Relaxed structures: Fm-3m Cu(110) on P-62m TaN(10-11)

6 cells of Cu(110) on 2 of TaN(10-11), with [1-10] along [1-210]; the film is strained by +2.9% and +0.0% in the plane and −0.5% along its normal. The learned potential PET-MAD placed the film on the substrate, for up to three pairs of terminations. DFT then relaxed up to 6 Å on each side of the interface, with the rest of the substrate held and the rest of the film rigid, and the same atoms of each slab alone.

The interface (60 Cu, 30 N and 30 Ta atoms), relaxed in r2SCAN+rVV10:
120
Lattice="5.1927 0 0 0 10.7074 0 0 0 38.4" pbc="T T F"
N 0.972 4.712 7.207
N 3.568 10.066 7.207
Ta 0.039 3.071 7.806
Ta 2.635 8.425 7.806
N 0.6 1.016 7.993
N 3.196 6.369 7.993
Ta 2.591 0.841 8.086
Ta 5.188 6.194 8.086
Ta 2.62 4.362 8.462
Ta 0.024 9.716 8.462
N 3.585 2.397 9.007
N 0.989 7.751 9.007
N 1.011 3.247 9.58
N 3.607 8.601 9.58
Ta 5.19 1.418 10.11
Ta 2.594 6.772 10.11
N 3.156 4.728 10.509
Ta 5.182 4.753 10.502
N 0.559 10.082 10.509
Ta 2.585 10.106 10.502
Ta 2.6 2.679 10.908
Ta 0.004 8.033 10.908
N 3.611 0.853 11.469
N 1.015 6.206 11.469
N 1.013 1.682 12.002
N 3.61 7.036 12.002
Ta 2.596 5.2 12.552
Ta 0 10.553 12.552
Ta 0 3.152 12.959
N 3.153 3.152 12.959
N 0.557 8.506 12.959
Ta 2.596 8.506 12.959
Ta 2.593 1.106 13.366
Ta 5.189 6.46 13.365
N 1.02 4.63 13.911
N 3.614 9.986 13.904
N 1.012 0.102 14.441
N 3.616 5.447 14.432
Ta 2.6 3.617 15.009
Ta 5.188 8.98 15.002
Ta 0.009 1.591 15.395
N 3.166 1.573 15.392
N 0.553 6.93 15.389
Ta 2.595 6.935 15.371
Ta 0.008 4.877 15.813
Ta 2.596 10.226 15.805
N 3.622 8.407 16.328
N 1.029 3.065 16.352
N 3.606 3.887 16.9
N 0.985 9.254 16.88
Ta 2.619 1.972 17.447
Ta 0.01 7.352 17.441
N 0.577 5.354 17.848
Ta 2.578 5.42 17.763
N 3.165 10.675 17.777
Ta 5.162 0.036 17.901
Ta 5.186 3.31 18.247
Ta 2.559 8.582 18.199
N 1.005 1.583 18.59
N 3.594 6.897 18.607
Cu 0.962 5.777 19.983
Cu 3.666 2.159 20.11
Cu 1.001 9.401 20.14
Cu 3.636 5.8 20.193
Cu 3.749 9.527 20.243
Cu 1.168 2.139 20.365
Cu 4.963 3.988 21.232
Cu 2.369 4.04 21.267
Cu 2.344 7.637 21.261
Cu 4.977 7.587 21.34
Cu 2.394 0.394 21.473
Cu 4.981 0.468 21.466
Cu 1.083 5.804 22.511
Cu 3.655 2.255 22.599
Cu 3.678 5.798 22.597
Cu 1.067 9.347 22.65
Cu 1.087 2.261 22.698
Cu 3.691 9.325 22.665
Cu 2.382 4.045 23.846
Cu 4.973 4.037 23.84
Cu 2.373 7.555 23.846
Cu 2.383 0.438 23.912
Cu 4.968 0.45 23.905
Cu 4.98 7.55 23.863
Cu 1.083 2.243 25.13
Cu 3.678 2.251 25.102
Cu 1.081 5.791 25.084
Cu 3.681 5.797 25.11
Cu 1.083 9.35 25.118
Cu 3.677 9.347 25.121
Cu 2.381 0.442 26.367
Cu 4.978 0.442 26.367
Cu 2.381 4.011 26.367
Cu 4.978 4.011 26.367
Cu 2.381 7.58 26.367
Cu 4.978 7.58 26.367
Cu 1.085 2.227 27.595
Cu 3.681 2.227 27.595
Cu 1.085 5.796 27.595
Cu 3.681 5.796 27.595
Cu 1.085 9.365 27.595
Cu 3.681 9.365 27.595
Cu 2.385 0.442 28.822
Cu 4.982 0.442 28.822
Cu 2.385 4.011 28.822
Cu 4.982 4.011 28.822
Cu 2.385 7.581 28.822
Cu 4.982 7.581 28.822
Cu 1.085 2.224 30.116
Cu 3.682 2.224 30.116
Cu 1.085 5.794 30.116
Cu 3.682 5.794 30.116
Cu 1.085 9.363 30.116
Cu 3.682 9.363 30.116
Cu 2.383 0.44 31.234
Cu 4.979 0.44 31.234
Cu 2.383 4.009 31.234
Cu 4.979 4.009 31.234
Cu 2.383 7.578 31.234
Cu 4.979 7.578 31.234

The slab of P-62m TaN(10-11) alone (30 N and 30 Ta atoms), relaxed in r2SCAN+rVV10:
60
Lattice="5.1927 0 0 0 10.7074 0 0 0 25.6" pbc="T T F"
N 0.972 4.712 7.046
N 3.568 10.066 7.046
Ta 0.039 3.071 7.645
Ta 2.635 8.425 7.645
N 0.6 1.016 7.832
N 3.196 6.369 7.832
Ta 2.591 0.841 7.926
Ta 5.188 6.194 7.926
Ta 2.62 4.362 8.301
Ta 0.024 9.716 8.301
N 3.585 2.397 8.846
N 0.989 7.751 8.846
N 1.011 3.247 9.419
N 3.607 8.601 9.419
Ta 5.19 1.418 9.949
Ta 2.594 6.772 9.949
N 3.156 4.728 10.348
Ta 5.182 4.753 10.341
N 0.559 10.082 10.348
Ta 2.585 10.106 10.341
Ta 2.6 2.679 10.747
Ta 0.004 8.033 10.747
N 3.611 0.853 11.308
N 1.015 6.206 11.308
N 1.013 1.682 11.841
N 3.61 7.036 11.841
Ta 2.596 5.2 12.391
Ta 0 10.553 12.391
Ta 0 3.152 12.798
N 3.153 3.152 12.798
N 0.557 8.506 12.798
Ta 2.596 8.506 12.798
Ta 2.592 1.107 13.207
Ta 5.189 6.46 13.207
N 1.018 4.63 13.751
N 3.614 9.984 13.751
N 1.015 0.092 14.274
N 3.612 5.446 14.274
Ta 2.596 3.621 14.843
Ta 0 8.974 14.843
N 3.148 1.582 15.238
Ta 5.181 1.574 15.226
N 0.552 6.936 15.238
Ta 2.585 6.928 15.226
Ta 5.191 4.888 15.65
Ta 2.595 10.241 15.65
N 1.019 3.054 16.175
N 3.615 8.407 16.175
N 3.599 3.907 16.714
N 1.003 9.261 16.714
Ta 2.632 1.973 17.314
Ta 0.035 7.326 17.314
Ta 0.002 0.104 17.638
Ta 2.599 5.458 17.638
N 0.596 5.305 17.699
N 3.192 10.659 17.699
Ta 0.039 3.211 17.968
Ta 2.635 8.565 17.968
N 0.989 1.582 18.527
N 3.585 6.936 18.527

The strained slab of Fm-3m Cu(110) alone (60 Cu atoms), relaxed in r2SCAN+rVV10:
60
Lattice="5.1927 0 0 0 10.7074 0 0 0 24" pbc="T T F"
Cu 1.099 2.208 6.485
Cu 3.696 2.209 6.485
Cu 1.1 5.779 6.485
Cu 3.696 5.779 6.485
Cu 1.1 9.349 6.485
Cu 3.695 9.349 6.485
Cu 2.397 0.426 7.593
Cu 4.994 0.425 7.593
Cu 2.397 3.994 7.591
Cu 4.994 3.994 7.591
Cu 2.397 7.564 7.592
Cu 4.994 7.564 7.591
Cu 1.099 2.211 8.895
Cu 3.695 2.211 8.895
Cu 1.099 5.779 8.895
Cu 3.695 5.779 8.894
Cu 1.099 9.348 8.896
Cu 3.695 9.349 8.895
Cu 2.396 0.426 10.128
Cu 4.992 0.426 10.128
Cu 2.396 3.995 10.128
Cu 4.992 3.995 10.128
Cu 2.396 7.564 10.128
Cu 4.992 7.564 10.128
Cu 1.096 2.211 11.369
Cu 3.692 2.211 11.369
Cu 1.096 5.78 11.369
Cu 3.692 5.779 11.369
Cu 1.096 9.349 11.369
Cu 3.692 9.349 11.369
Cu 2.393 0.426 12.621
Cu 4.989 0.426 12.621
Cu 2.393 3.995 12.621
Cu 4.989 3.995 12.621
Cu 2.393 7.564 12.621
Cu 4.989 7.564 12.621
Cu 1.096 2.211 13.849
Cu 3.692 2.211 13.849
Cu 1.096 5.78 13.849
Cu 3.692 5.78 13.849
Cu 1.096 9.349 13.849
Cu 3.692 9.349 13.849
Cu 2.397 0.426 15.076
Cu 4.993 0.426 15.076
Cu 2.397 3.995 15.076
Cu 4.993 3.995 15.076
Cu 2.397 7.564 15.076
Cu 4.993 7.564 15.076
Cu 1.097 2.208 16.37
Cu 3.693 2.208 16.37
Cu 1.097 5.778 16.37
Cu 3.693 5.778 16.37
Cu 1.097 9.347 16.37
Cu 3.693 9.347 16.37
Cu 2.394 0.423 17.488
Cu 4.99 0.423 17.488
Cu 2.394 3.993 17.488
Cu 4.99 3.993 17.488
Cu 2.394 7.562 17.488
Cu 4.99 7.562 17.488
